Relaxed structures from a DFT study of atomic N adsorbed on Ru(0001), with a full layer of H in fcc hollows

They can include metastable forms and reference structures, such as a clean host or a free molecule. Learned potentials proposed many of the starting structures, and made any amorphous part.

A slab (H16Ru64), relaxed in r2SCAN+rVV10 with the first 32 atoms held:
80
Lattice="10.788 0 0 -5.394 9.3427 0 0 0 24" pbc="T T F"
Ru 0 1.557 5
Ru 2.697 1.557 5
Ru 5.394 1.557 5
Ru 8.091 1.557 5
Ru -1.349 3.893 5
Ru 1.349 3.893 5
Ru 4.045 3.893 5
Ru 6.743 3.893 5
Ru -2.697 6.229 5
Ru 0 6.229 5
Ru 2.697 6.229 5
Ru 5.394 6.229 5
Ru -4.045 8.564 5
Ru -1.349 8.564 5
Ru 1.349 8.564 5
Ru 4.045 8.564 5
Ru 1.349 0.779 7.126
Ru 4.045 0.779 7.126
Ru 6.743 0.779 7.126
Ru 9.44 0.779 7.126
Ru 0 3.114 7.126
Ru 2.697 3.114 7.126
Ru 5.394 3.114 7.126
Ru 8.091 3.114 7.126
Ru -1.349 5.45 7.126
Ru 1.349 5.45 7.126
Ru 4.045 5.45 7.126
Ru 6.743 5.45 7.126
Ru -2.697 7.786 7.126
Ru 0 7.786 7.126
Ru 2.697 7.786 7.126
Ru 5.394 7.786 7.126
Ru 0.007 1.551 9.228
Ru 2.7 1.556 9.223
Ru 5.402 1.553 9.228
Ru 8.091 1.552 9.232
Ru -1.342 3.889 9.237
Ru 1.357 3.89 9.228
Ru 4.048 3.879 9.24
Ru 6.743 3.889 9.238
Ru -2.693 6.23 9.238
Ru 0.005 6.232 9.232
Ru 2.705 6.228 9.23
Ru 5.397 6.227 9.238
Ru -4.033 8.569 9.24
Ru -1.341 8.56 9.228
Ru 1.351 8.563 9.232
Ru 4.05 8.557 9.23
Ru 1.33 0.798 11.307
Ru 6.772 0.775 11.333
Ru 9.464 0.784 11.333
Ru 0.026 3.099 11.307
Ru 2.671 3.121 11.308
Ru 5.42 3.132 11.335
Ru 8.096 3.116 11.334
Ru -1.347 5.445 11.334
Ru 1.356 5.426 11.333
Ru 4.057 5.445 11.338
Ru 6.748 5.447 11.339
Ru -2.699 7.754 11.335
Ru 0.018 7.763 11.333
Ru 2.707 7.78 11.339
Ru 5.404 7.779 11.338
Ru 4.042 0.781 11.478
H 2.684 0.002 12.341
H 4.038 2.346 12.341
H 0.004 0.024 12.374
H -1.32 2.326 12.362
H 6.752 2.32 12.381
H -2.675 4.659 12.379
H 0.022 4.652 12.362
H 2.679 4.657 12.374
H 5.399 4.658 12.384
H -4.032 7.01 12.384
H -1.33 7.007 12.381
H 1.36 7 12.368
H 4.049 7.005 12.377
H 0.012 9.336 12.356
H 2.709 9.337 12.368
H 4.047 0.777 13.07

A slab (H16NRu64), relaxed in rev-vdW-DF2 with the first 32 atoms held:
81
Lattice="10.8452 0 0 -5.4226 9.3922 0 0 0 24.1272" pbc="T T F"
Ru 0 1.565 5.027
Ru 2.711 1.565 5.027
Ru 5.423 1.565 5.027
Ru 8.134 1.565 5.027
Ru -1.356 3.914 5.027
Ru 1.356 3.914 5.027
Ru 4.066 3.914 5.027
Ru 6.779 3.914 5.027
Ru -2.711 6.262 5.027
Ru 0 6.262 5.027
Ru 2.711 6.262 5.027
Ru 5.423 6.262 5.027
Ru -4.066 8.609 5.027
Ru -1.356 8.609 5.027
Ru 1.356 8.609 5.027
Ru 4.066 8.609 5.027
Ru 1.356 0.783 7.164
Ru 4.066 0.783 7.164
Ru 6.779 0.783 7.164
Ru 9.49 0.783 7.164
Ru 0 3.131 7.164
Ru 2.711 3.131 7.164
Ru 5.423 3.131 7.164
Ru 8.134 3.131 7.164
Ru -1.356 5.479 7.164
Ru 1.356 5.479 7.164
Ru 4.066 5.479 7.164
Ru 6.779 5.479 7.164
Ru -2.711 7.827 7.164
Ru 0 7.827 7.164
Ru 2.711 7.827 7.164
Ru 5.423 7.827 7.164
Ru 0.005 1.562 9.277
Ru 2.714 1.564 9.274
Ru 5.422 1.568 9.285
Ru 8.142 1.567 9.286
Ru -1.357 3.914 9.265
Ru 1.361 3.911 9.276
Ru 4.074 3.908 9.266
Ru 6.776 3.911 9.283
Ru -2.71 6.264 9.283
Ru 0.003 6.254 9.286
Ru 2.717 6.253 9.286
Ru 5.424 6.261 9.284
Ru -4.059 8.607 9.266
Ru -1.358 8.609 9.285
Ru 1.357 8.609 9.268
Ru 4.077 8.609 9.286
Ru 6.81 0.779 11.382
Ru 9.463 0.761 11.392
Ru 8.144 3.134 11.39
Ru 5.429 3.153 11.388
Ru -1.353 5.469 11.39
Ru 1.361 5.512 11.392
Ru 4.067 5.467 11.396
Ru 6.779 5.479 11.395
Ru -2.727 7.81 11.388
Ru 0.02 7.802 11.382
Ru 2.715 7.825 11.391
Ru 5.433 7.833 11.396
Ru 1.338 0.826 11.474
Ru 4.098 0.765 11.516
Ru 0.038 3.109 11.49
Ru 2.665 3.125 11.474
H 4.088 2.35 12.431
H 6.778 2.344 12.425
H 9.465 2.343 12.45
H -2.703 4.692 12.441
H -0.007 4.72 12.449
H 5.43 4.693 12.45
H -1.352 7.047 12.425
H 4.072 7.041 12.426
H -2.702 9.374 12.431
H 0.018 9.382 12.427
H 2.708 4.719 12.458
H -4.061 7.039 12.45
H 1.363 7.046 12.454
H 2.713 9.385 12.454
H 5.401 9.384 12.458
N 1.359 2.346 12.711
H 4.078 0.775 13.126

A slab (H16NRu64), relaxed in vdW-DF2 with the first 32 atoms held:
81
Lattice="11.1785 0 0 -5.5893 9.6809 0 0 0 24.8688" pbc="T T F"
Ru 0 1.613 5.181
Ru 2.795 1.613 5.181
Ru 5.589 1.613 5.181
Ru 8.384 1.613 5.181
Ru -1.398 4.034 5.181
Ru 1.398 4.034 5.181
Ru 4.191 4.034 5.181
Ru 6.987 4.034 5.181
Ru -2.795 6.455 5.181
Ru 0 6.455 5.181
Ru 2.795 6.455 5.181
Ru 5.589 6.455 5.181
Ru -4.191 8.874 5.181
Ru -1.398 8.874 5.181
Ru 1.398 8.874 5.181
Ru 4.191 8.874 5.181
Ru 1.398 0.807 7.384
Ru 4.191 0.807 7.384
Ru 6.987 0.807 7.384
Ru 9.782 0.807 7.384
Ru 0 3.227 7.384
Ru 2.795 3.227 7.384
Ru 5.589 3.227 7.384
Ru 8.384 3.227 7.384
Ru -1.398 5.647 7.384
Ru 1.398 5.647 7.384
Ru 4.191 5.647 7.384
Ru 6.987 5.647 7.384
Ru -2.795 8.068 7.384
Ru 0 8.068 7.384
Ru 2.795 8.068 7.384
Ru 5.589 8.068 7.384
Ru -1.397 4.034 9.548
Ru 1.398 8.874 9.549
Ru 0.004 1.61 9.559
Ru 2.801 1.61 9.557
Ru 5.585 1.613 9.571
Ru 8.392 1.614 9.574
Ru 1.402 4.032 9.559
Ru 4.198 4.025 9.551
Ru 6.985 4.034 9.564
Ru 0.003 6.447 9.573
Ru 2.8 6.447 9.571
Ru -2.795 6.456 9.564
Ru 5.591 6.453 9.563
Ru -4.181 8.874 9.552
Ru -1.399 8.879 9.572
Ru 4.201 8.874 9.571
Ru 7.023 0.803 11.727
Ru 9.744 0.781 11.742
Ru 8.4 3.23 11.74
Ru 5.588 3.253 11.734
Ru -1.392 5.632 11.739
Ru 4.188 5.627 11.745
Ru 6.986 5.648 11.746
Ru 1.401 5.692 11.742
Ru 0.022 8.038 11.727
Ru -2.818 8.055 11.734
Ru 2.794 8.068 11.741
Ru 5.605 8.082 11.745
Ru 1.375 0.821 11.836
Ru 2.772 3.239 11.836
Ru 4.234 0.783 11.939
Ru 0.007 3.223 11.851
H 6.988 2.42 12.742
H -1.396 7.261 12.742
H 4.195 7.259 12.741
H 4.229 2.43 12.765
H 9.733 2.411 12.789
H -2.796 4.841 12.767
H 5.597 4.846 12.778
H -0.016 4.887 12.788
H 2.796 4.888 12.798
H 1.406 7.263 12.788
H 6.986 7.252 12.779
H -2.785 9.644 12.765
H 0.035 9.661 12.759
H 2.797 9.672 12.788
H 5.549 9.656 12.798
N 1.395 2.422 13
H 4.219 0.79 13.556

A slab (H16NRu64), relaxed in RPBE with the first 32 atoms held:
81
Lattice="10.939 0 0 -5.4695 9.4735 0 0 0 24.336" pbc="T T F"
Ru 0 1.579 5.07
Ru 2.735 1.579 5.07
Ru 5.47 1.579 5.07
Ru 8.204 1.579 5.07
Ru -1.368 3.947 5.07
Ru 1.368 3.947 5.07
Ru 4.102 3.947 5.07
Ru 6.837 3.947 5.07
Ru -2.735 6.316 5.07
Ru 0 6.316 5.07
Ru 2.735 6.316 5.07
Ru 5.469 6.316 5.07
Ru -4.102 8.684 5.07
Ru -1.368 8.684 5.07
Ru 1.368 8.684 5.07
Ru 4.102 8.684 5.07
Ru 1.368 0.79 7.226
Ru 4.102 0.79 7.226
Ru 6.837 0.79 7.226
Ru 9.572 0.79 7.226
Ru 0 3.158 7.226
Ru 2.735 3.158 7.226
Ru 5.469 3.158 7.226
Ru 8.204 3.158 7.226
Ru -1.368 5.526 7.226
Ru 1.368 5.526 7.226
Ru 4.102 5.526 7.226
Ru 6.837 5.526 7.226
Ru -2.735 7.895 7.226
Ru 0 7.895 7.226
Ru 2.735 7.895 7.226
Ru 5.47 7.895 7.226
Ru -1.369 3.949 9.34
Ru 4.109 3.941 9.343
Ru -4.093 8.682 9.343
Ru 1.368 8.684 9.347
Ru 0.005 1.576 9.355
Ru 2.737 1.578 9.35
Ru 5.469 1.581 9.361
Ru 8.212 1.58 9.365
Ru 1.373 3.945 9.354
Ru 6.834 3.945 9.361
Ru -2.734 6.319 9.361
Ru 0.003 6.309 9.365
Ru 2.74 6.307 9.364
Ru 5.47 6.315 9.361
Ru -1.37 8.684 9.362
Ru 4.112 8.684 9.364
Ru 6.87 0.786 11.48
Ru 9.544 0.768 11.49
Ru 5.477 3.181 11.485
Ru 8.213 3.161 11.488
Ru -1.365 5.518 11.488
Ru 4.102 5.515 11.494
Ru 6.838 5.526 11.493
Ru 1.373 5.561 11.489
Ru -2.751 7.877 11.485
Ru 0.02 7.868 11.48
Ru 2.738 7.893 11.489
Ru 5.48 7.9 11.494
Ru 1.348 0.84 11.577
Ru 4.135 0.77 11.627
Ru 0.041 3.134 11.592
Ru 2.682 3.15 11.577
H 4.124 2.358 12.515
H 6.839 2.366 12.505
H 9.544 2.366 12.528
H -2.729 4.733 12.52
H 5.476 4.736 12.529
H -0.011 4.762 12.528
H 2.733 4.761 12.538
H -4.098 7.1 12.53
H -1.364 7.105 12.505
H 1.374 7.107 12.535
H 4.107 7.102 12.506
H -2.715 9.461 12.515
H 0.008 9.469 12.515
H 2.737 9.467 12.535
H 5.448 9.463 12.538
N 1.369 2.368 12.817
H 4.122 0.777 13.23

A slab (H16NRu64), relaxed in rev-vdW-DF2 with the first 32 atoms held:
81
Lattice="10.8452 0 0 -5.4226 9.3922 0 0 0 24.1272" pbc="T T F"
Ru 0 1.565 5.027
Ru 2.711 1.565 5.027
Ru 5.423 1.565 5.027
Ru 8.134 1.565 5.027
Ru -1.356 3.914 5.027
Ru 1.356 3.914 5.027
Ru 4.066 3.914 5.027
Ru 6.779 3.914 5.027
Ru -2.711 6.262 5.027
Ru 0 6.262 5.027
Ru 2.711 6.262 5.027
Ru 5.423 6.262 5.027
Ru -4.066 8.609 5.027
Ru -1.356 8.609 5.027
Ru 1.356 8.609 5.027
Ru 4.066 8.609 5.027
Ru 1.356 0.783 7.164
Ru 4.066 0.783 7.164
Ru 6.779 0.783 7.164
Ru 9.49 0.783 7.164
Ru 0 3.131 7.164
Ru 2.711 3.131 7.164
Ru 5.423 3.131 7.164
Ru 8.134 3.131 7.164
Ru -1.356 5.479 7.164
Ru 1.356 5.479 7.164
Ru 4.066 5.479 7.164
Ru 6.779 5.479 7.164
Ru -2.711 7.827 7.164
Ru 0 7.827 7.164
Ru 2.711 7.827 7.164
Ru 5.423 7.827 7.164
Ru 0.003 1.562 9.275
Ru 2.717 1.562 9.275
Ru 5.419 1.565 9.287
Ru 8.147 1.567 9.286
Ru -1.362 3.917 9.266
Ru 1.36 3.913 9.275
Ru 4.08 3.919 9.268
Ru 6.781 3.907 9.282
Ru 0.005 6.25 9.286
Ru -2.704 6.262 9.282
Ru 2.715 6.25 9.288
Ru 5.422 6.262 9.284
Ru -4.065 8.596 9.268
Ru -1.357 8.613 9.287
Ru 1.359 8.608 9.273
Ru 4.079 8.613 9.288
Ru 4.1 0.764 11.395
Ru 6.784 0.779 11.391
Ru 9.465 0.759 11.401
Ru 5.431 3.132 11.391
Ru 8.137 3.131 11.392
Ru -1.354 5.476 11.392
Ru 1.363 5.512 11.401
Ru 4.074 5.48 11.395
Ru 6.783 5.476 11.392
Ru -2.708 7.82 11.391
Ru 0.006 7.824 11.391
Ru 2.718 7.823 11.391
Ru 5.425 7.82 11.395
Ru 1.362 0.829 11.464
Ru 0.049 3.103 11.467
Ru 2.674 3.102 11.464
H 6.784 2.346 12.432
H -1.352 2.361 12.436
H 4.072 2.359 12.438
H -2.709 4.695 12.44
H -0.01 4.686 12.436
H 2.723 4.685 12.44
H 5.435 4.694 12.441
H -4.058 7.035 12.441
H -1.351 7.04 12.432
H 4.075 7.04 12.44
H -5.406 9.388 12.441
H -2.717 9.383 12.438
H 0.007 9.388 12.449
H 1.362 7.039 12.453
H 2.719 9.39 12.453
N 1.36 2.346 12.776
H 1.359 2.346 13.801

A slab (H16NRu64), relaxed in vdW-DF2 with the first 32 atoms held:
81
Lattice="11.1785 0 0 -5.5893 9.6809 0 0 0 24.8688" pbc="T T F"
Ru 0 1.613 5.181
Ru 2.795 1.613 5.181
Ru 5.589 1.613 5.181
Ru 8.384 1.613 5.181
Ru -1.398 4.034 5.181
Ru 1.398 4.034 5.181
Ru 4.191 4.034 5.181
Ru 6.987 4.034 5.181
Ru -2.795 6.455 5.181
Ru 0 6.455 5.181
Ru 2.795 6.455 5.181
Ru 5.589 6.455 5.181
Ru -4.191 8.874 5.181
Ru -1.398 8.874 5.181
Ru 1.398 8.874 5.181
Ru 4.191 8.874 5.181
Ru 1.398 0.807 7.384
Ru 4.191 0.807 7.384
Ru 6.987 0.807 7.384
Ru 9.782 0.807 7.384
Ru 0 3.227 7.384
Ru 2.795 3.227 7.384
Ru 5.589 3.227 7.384
Ru 8.384 3.227 7.384
Ru -1.398 5.647 7.384
Ru 1.398 5.647 7.384
Ru 4.191 5.647 7.384
Ru 6.987 5.647 7.384
Ru -2.795 8.068 7.384
Ru 0 8.068 7.384
Ru 2.795 8.068 7.384
Ru 5.589 8.068 7.384
Ru -1.403 4.037 9.548
Ru 4.206 4.039 9.548
Ru -4.189 8.86 9.549
Ru 0.005 1.61 9.56
Ru 2.801 1.61 9.559
Ru 5.586 1.613 9.573
Ru 8.4 1.615 9.572
Ru 1.403 4.031 9.559
Ru 6.991 4.026 9.564
Ru 0.007 6.44 9.571
Ru 2.799 6.441 9.574
Ru -2.786 6.454 9.564
Ru 5.59 6.454 9.566
Ru -1.399 8.878 9.573
Ru 1.402 8.872 9.555
Ru 4.206 8.878 9.574
Ru 4.232 0.784 11.744
Ru 6.994 0.802 11.74
Ru 5.598 3.228 11.739
Ru 8.388 3.227 11.739
Ru -1.395 5.644 11.739
Ru 4.201 5.646 11.742
Ru 6.992 5.644 11.739
Ru -2.791 8.06 11.739
Ru 0.008 8.064 11.74
Ru 2.8 8.064 11.74
Ru 5.595 8.061 11.742
Ru 9.752 0.78 11.751
Ru 1.405 0.853 11.827
Ru 0.05 3.198 11.829
Ru 2.759 3.198 11.827
Ru 1.406 5.686 11.751
H -1.398 2.438 12.765
H 4.202 2.435 12.768
H 6.989 2.414 12.757
H -0.016 4.833 12.765
H 2.81 4.833 12.769
H 5.604 4.841 12.767
H 8.381 4.842 12.766
H -4.185 7.248 12.767
H -1.391 7.261 12.757
H 1.402 7.255 12.785
H 4.196 7.258 12.761
H -5.574 9.672 12.77
H -2.802 9.666 12.768
H 0.006 9.677 12.78
H 2.802 9.68 12.785
N 1.403 2.417 13.149
H 1.401 2.418 14.168

A slab (H16NRu64), relaxed in RPBE with the first 32 atoms held:
81
Lattice="10.939 0 0 -5.4695 9.4735 0 0 0 24.336" pbc="T T F"
Ru 0 1.579 5.07
Ru 2.735 1.579 5.07
Ru 5.47 1.579 5.07
Ru 8.204 1.579 5.07
Ru -1.368 3.947 5.07
Ru 1.368 3.947 5.07
Ru 4.102 3.947 5.07
Ru 6.837 3.947 5.07
Ru -2.735 6.316 5.07
Ru 0 6.316 5.07
Ru 2.735 6.316 5.07
Ru 5.469 6.316 5.07
Ru -4.102 8.684 5.07
Ru -1.368 8.684 5.07
Ru 1.368 8.684 5.07
Ru 4.102 8.684 5.07
Ru 1.368 0.79 7.226
Ru 4.102 0.79 7.226
Ru 6.837 0.79 7.226
Ru 9.572 0.79 7.226
Ru 0 3.158 7.226
Ru 2.735 3.158 7.226
Ru 5.469 3.158 7.226
Ru 8.204 3.158 7.226
Ru -1.368 5.526 7.226
Ru 1.368 5.526 7.226
Ru 4.102 5.526 7.226
Ru 6.837 5.526 7.226
Ru -2.735 7.895 7.226
Ru 0 7.895 7.226
Ru 2.735 7.895 7.226
Ru 5.47 7.895 7.226
Ru -1.375 3.952 9.343
Ru 4.115 3.953 9.344
Ru -4.101 8.67 9.345
Ru 0.003 1.576 9.352
Ru 2.741 1.576 9.352
Ru 5.465 1.579 9.366
Ru 8.218 1.581 9.364
Ru 1.371 3.947 9.352
Ru 6.84 3.941 9.359
Ru -2.728 6.317 9.359
Ru 0.005 6.303 9.364
Ru 2.737 6.304 9.367
Ru 5.468 6.317 9.362
Ru -1.37 8.689 9.366
Ru 1.37 8.683 9.351
Ru 4.114 8.688 9.367
Ru 4.136 0.77 11.492
Ru 6.842 0.787 11.489
Ru 9.545 0.766 11.498
Ru 5.478 3.159 11.489
Ru 8.205 3.159 11.489
Ru -1.367 5.525 11.489
Ru 4.11 5.529 11.493
Ru 6.841 5.524 11.489
Ru 1.374 5.562 11.498
Ru -2.731 7.887 11.489
Ru 0.005 7.892 11.489
Ru 2.741 7.891 11.489
Ru 5.471 7.887 11.493
Ru 1.373 0.84 11.567
Ru 0.052 3.128 11.57
Ru 2.694 3.128 11.566
H -1.364 2.385 12.516
H 4.107 2.383 12.518
H 6.841 2.366 12.514
H -2.734 4.737 12.52
H -0.013 4.726 12.516
H 2.748 4.725 12.521
H 5.481 4.735 12.521
H -4.095 7.096 12.52
H -1.364 7.102 12.514
H 1.372 7.102 12.534
H 4.108 7.101 12.521
H -5.452 9.468 12.521
H -2.744 9.463 12.518
H 0.007 9.469 12.53
H 2.74 9.471 12.534
N 1.372 2.366 12.882
H 1.371 2.366 13.904
